Relaxed crystal structures

Ti2VO4 (P4122), relaxed in r2SCAN+U:
{"group": "P4_122", "cell": {"a": 5.979, "c": 8.866}, "sites": [["V", "4a", 0, 0.2488, 0], ["Ti", "4b", 0.5, 0.2474, 0], ["Ti", "4c", 0.2487, 0.2487, 0.375], ["O", "8d", 0.9943, 0.7426, 0.2595], ["O", "8d", 0.5051, 0.2581, 0.2367]]}

ScTiVO4 (P41), relaxed in r2SCAN+U:
{"group": "P4_1", "cell": {"a": 6.121, "c": 8.709}, "sites": [["Sc", "4a", 0.2478, 0.2514, 0], ["Ti", "4a", 0.0022, 0.7467, 0.1236], ["V", "4a", 0.2509, 0.5026, 0.3764], ["O", "4a", 0.0118, 0.2495, 0.3836], ["O", "4a", 0.0191, 0.7656, 0.3662], ["O", "4a", 0.2393, 0.5213, 0.1293], ["O", "4a", 0.2446, 0.4888, 0.6203]]}
